Relaxed structures from a DFT study of P substituting for Ni at the coincidence interface of NiAl(110) with O-terminated α-quartz SiO2(0001)

They can include metastable forms and reference structures, such as a clean host or a free molecule. Learned potentials proposed many of the starting structures, and made any amorphous part.

A slab (Al92Ni92O96Si40, net moment 1.6 μB), relaxed in r2SCAN with the first 54 atoms held:
320
Lattice="8.5906 0 0 0 20.2483 0 0 0 36.5" pbc="T T F"
Si 1.721 12.199 15.049
O 2.204 10.683 15.067
Si 1.805 7.101 15.336
Si 5.924 9.851 15.316
Si 1.688 17.089 15.341
Si 6.051 14.707 15.378
Si 6.151 19.43 15.353
Si 1.35 2.234 15.541
Si 5.831 4.633 15.468
O 5.475 0.411 16.125
O 1.165 8.38 16.137
O 6.087 8.532 16.229
O 5.422 11.062 16.289
O 6.557 13.489 16.318
O 2.344 15.921 16.283
O 1.01 3.581 16.354
O 2.326 6.003 16.386
O 5.229 15.69 16.383
O 0.728 17.831 16.438
O 6.41 18.176 16.367
O 6.87 3.853 16.504
Al 2.36 9.73 16.47
O 1.416 0.973 16.603
O 4.889 5.296 16.65
O 1.46 12.817 16.575
Al 8.49 4.444 17.481
Al 3.287 5 17.531
Al 5.874 12.322 17.498
Al 5.809 16.915 17.548
Al 3.006 16.685 17.829
Al 0.069 16.781 17.811
Al 0.117 0.612 17.944
Al 2.833 0.674 17.907
Al 5.644 0.659 17.853
Al 0.334 8.46 17.875
Al 0.188 12.48 17.932
Al 2.891 12.56 17.924
Ni 1.487 14.754 17.912
Al 5.774 8.43 17.958
Ni 4.417 14.513 18.017
Ni 7.367 14.653 18.017
Al 5.869 4.613 18.116
Ni 4.17 10.477 18.078
Ni 1.561 18.764 18.133
Ni 7.201 18.951 18.122
Ni 7.101 2.482 18.219
Ni 1.925 3.15 18.195
Ni 1.363 6.28 18.234
Ni 4.206 18.799 18.171
Ni 4.3 2.659 18.31
Ni 7.466 6.517 18.319
Ni 7.521 10.481 18.267
Ni 2.962 8.428 18.371
Ni 1.549 10.507 18.466
O 3.617 18.618 6.505
O 4.514 12.818 6.594
O 8.093 16.003 6.604
O 0.291 10.149 6.721
O 0.011 0.393 6.843
O 4.615 2.853 6.846
O 8.555 5.295 6.849
O 4.348 7.27 6.87
O 5.251 11.876 7.677
O 0.922 4.365 7.763
O 5.014 16.925 7.785
O 0.912 19.724 7.818
O 5.273 1.829 7.909
O 0.965 9.304 7.918
Si 7.527 16.322 8.048
Si 3.849 18.121 8.017
O 5.218 6.63 8.069
Si 4.05 12.869 8.143
Si 8.335 10.337 8.233
O 6.293 17.476 8.166
Si 8.288 0.37 8.429
Si 4.067 2.82 8.366
Si 8.296 5.202 8.44
Si 3.971 7.627 8.402
O 2.628 12.287 8.579
O 6.916 9.771 8.678
O 6.962 14.954 8.742
O 2.582 17.4 8.701
O 2.621 2.281 8.756
O 7.057 4.423 9.072
O 2.669 7.04 9.105
O 4.365 9.041 9.066
O 0.115 11.643 9.106
O 4.423 14.099 9.108
O 8.554 17.043 9.088
O 4.404 19.227 9.071
O 7.016 19.921 9.057
O 0.129 1.602 9.384
O 4.448 3.98 9.424
O 0.092 6.424 9.422
Si 5.734 9.574 9.749
Si 1.529 12.128 9.748
Si 5.807 14.618 9.796
Si 1.382 17.335 9.763
Si 5.696 19.638 9.929
Si 1.565 2.075 9.952
Si 5.846 4.387 10.13
Si 1.427 6.998 10.13
O 5.404 10.954 10.512
O 1.347 13.518 10.525
O 1.286 18.725 10.611
O 5.353 0.791 10.683
O 1.102 8.477 10.688
O 5.47 15.914 10.69
O 1.328 3.461 10.763
O 5.669 5.838 10.816
O 6.233 8.462 10.814
O 2.007 10.987 10.791
O 6.307 13.433 10.78
O 1.711 16.149 10.817
O 2.147 0.958 10.961
O 6.002 18.515 11.057
O 6.157 3.275 11.268
O 1.823 5.999 11.357
Si 1.655 9.667 11.636
Si 5.829 12.111 11.555
Si 1.588 14.736 11.552
Si 6.063 7.13 11.69
Si 5.788 17.074 11.746
Si 1.777 19.814 11.688
Si 5.725 1.824 11.849
Si 1.515 4.524 11.954
O 3.014 9.156 12.33
O 2.978 14.537 12.372
O 7.461 6.893 12.469
O 7.064 11.631 12.46
O 4.531 12.422 12.475
O 0.285 14.745 12.536
O 3.069 19.315 12.512
O 7.151 16.767 12.577
O 4.38 2.007 12.742
O 0.518 10.004 12.728
O 4.488 17.106 12.729
O 0.58 20.118 12.728
O 6.928 1.281 12.768
O 0.124 4.592 12.814
O 4.873 7.339 12.764
O 2.749 4.114 12.927
Si 3.886 13.626 13.338
Si 3.948 8.472 13.431
Si 8.174 15.881 13.444
Si 8.122 11.023 13.493
Si 3.876 18.369 13.532
Si 8.121 0.661 13.641
Si 8.047 5.869 13.561
Si 3.682 3.058 13.719
O 0.822 16.733 14.042
O 4.851 9.608 14.132
O 5.102 14.36 14.114
O 5.175 19.108 14.118
O 0.358 12.251 14.18
O 0.23 1.9 14.435
O 0.664 6.548 14.374
O 4.874 3.826 14.5
O 2.901 13.115 14.499
O 6.825 5.527 14.576
O 3.068 7.731 14.57
O 7.354 10.218 14.66
O 7.588 19.859 14.744
O 2.796 2.309 14.84
O 7.402 15.331 14.755
O 2.925 17.975 14.787
Ni 7.177 16.691 19.72
Ni 4.483 12.617 19.765
Ni 7.214 12.614 19.831
Ni 1.525 16.651 19.849
Ni 4.454 16.678 19.78
Ni 7.221 0.532 19.93
Al 0.12 14.62 19.905
Al 2.965 14.636 19.872
Al 5.852 14.645 19.901
Ni 1.516 0.436 19.99
Ni 4.361 0.491 19.997
Al 0.157 2.538 19.962
Ni 7.341 4.529 20.015
Ni 4.298 4.555 20.01
Al 5.812 6.529 20.037
Al 2.989 6.613 20.004
Ni 7.272 8.548 19.998
Al 5.835 10.588 19.981
Ni 1.553 12.592 20.021
Al 0.062 18.698 19.988
Al 5.801 18.742 19.993
Al 5.795 2.542 20.131
Ni 1.557 4.578 20.131
Ni 4.518 8.578 20.125
Al 2.921 18.689 20.059
Al 2.913 2.477 20.177
Al 0.158 6.574 20.214
Ni 1.48 8.597 20.246
Al 0.076 10.596 20.239
Al 3.064 10.559 20.167
Ni 1.547 14.633 21.89
Ni 7.24 14.642 21.925
Ni 4.419 14.659 21.895
Al 0.067 16.652 21.901
Al 2.978 16.654 21.905
Al 5.836 16.672 21.913
Al 0.077 0.472 22.008
Al 5.823 0.475 22.027
Ni 7.28 2.498 22.033
Ni 4.405 6.535 22.043
Al 0.08 12.637 22.017
Al 3.022 12.634 21.996
Al 5.818 12.635 21.958
Ni 1.488 18.675 22.016
Ni 4.406 18.677 22.001
Ni 7.245 18.692 22.015
Al 2.947 0.458 22.054
Ni 1.486 2.491 22.088
Ni 4.386 2.498 22.095
Al 0.106 4.526 22.097
Al 2.959 4.53 22.113
Al 5.829 4.521 22.058
Ni 7.234 6.528 22.09
Ni 1.586 6.564 22.133
Al 3.005 8.569 22.13
Al 5.857 8.56 22.104
Ni 1.582 10.612 22.13
Ni 4.454 10.596 22.116
Ni 7.195 10.623 22.105
Al 0.077 8.575 22.155
Al 2.974 14.644 23.948
Ni 1.536 16.66 23.905
Ni 1.569 12.606 24.031
Ni 7.214 12.624 24.049
Al 0.105 14.638 23.95
Al 5.818 14.655 23.965
Ni 4.407 16.684 23.974
Ni 7.234 16.668 24.002
Al 0.094 18.695 24.026
Al 2.95 18.698 24.011
Al 5.821 18.694 24.038
Ni 1.512 0.488 24.053
Ni 4.405 0.48 24.065
Ni 7.248 0.473 24.059
Al 0.09 2.506 24.102
Al 2.95 2.502 24.101
Al 5.837 2.492 24.102
Ni 1.515 4.54 24.128
Ni 4.409 4.508 24.104
Ni 7.267 4.532 24.118
Al 2.986 6.543 24.137
Al 5.824 6.539 24.123
Al 0.105 6.553 24.128
Ni 7.251 8.571 24.14
Al 0.096 10.605 24.081
Al 2.993 10.595 24.11
Al 5.832 10.602 24.131
Ni 4.421 12.618 24.099
Ni 1.552 8.576 24.154
Ni 4.416 8.559 24.151
Ni 7.284 14.671 25.949
Al 0.179 16.658 25.928
Al 0.096 12.629 25.995
Ni 1.548 14.617 25.974
Ni 4.354 14.681 25.961
Al 2.914 16.673 25.961
Ni 4.332 18.694 26.015
Ni 7.297 18.661 26.035
Al 5.827 0.411 26.118
Al 0.11 0.479 26.06
Al 2.95 0.487 26.058
Ni 1.531 2.515 26.134
Ni 4.388 2.494 26.138
Ni 7.265 2.481 26.116
Al 2.941 4.523 26.103
Al 5.864 4.524 26.109
Ni 7.277 6.551 26.143
Al 0.11 8.583 26.136
Ni 1.529 10.606 26.088
Ni 4.409 10.594 26.11
Ni 7.268 10.62 26.095
Al 3.004 12.615 26.123
Al 5.786 16.666 26.095
Ni 1.537 18.718 26.06
Al 0.076 4.522 26.17
Ni 1.537 6.54 26.167
Ni 4.39 6.547 26.162
Al 2.971 8.57 26.157
Al 5.838 8.576 26.154
Al 5.78 12.702 26.217
Ni 1.479 12.624 27.928
Ni 7.362 12.589 27.947
Ni 4.184 16.59 27.948
Ni 7.463 16.668 27.856
Ni 1.555 0.481 27.994
Ni 4.336 0.493 28.035
Ni 7.316 0.506 28.029
Ni 4.424 4.535 27.966
Ni 5.877 14.754 27.957
Ni 1.493 16.681 28.031
Ni 5.789 18.547 27.977
Ni 1.524 4.532 28.082
Ni 1.519 8.577 28.065
Ni 7.316 8.595 28.057
Ni 4.386 8.665 28.079
Al 0.07 14.588 28.059
Al 2.978 14.575 28.079
Al 0.078 18.772 28.108
Al 0.109 2.517 28.237
Al 5.845 2.453 28.152
Ni 7.178 4.547 28.204
Al 5.842 6.661 28.194
Al 0.123 10.609 28.239
Al 2.932 10.643 28.162
Al 5.878 10.609 28.154
Al 3.023 18.689 28.168
Al 2.956 2.513 28.299
Al 0.106 6.547 28.268
Al 2.973 6.579 28.32
Al 5.865 16.72 29.567
Al 5.845 20.024 29.695
Ni 3.158 4.56 29.884
Al 5.528 4.549 30.015
Al 0.002 16.674 29.952
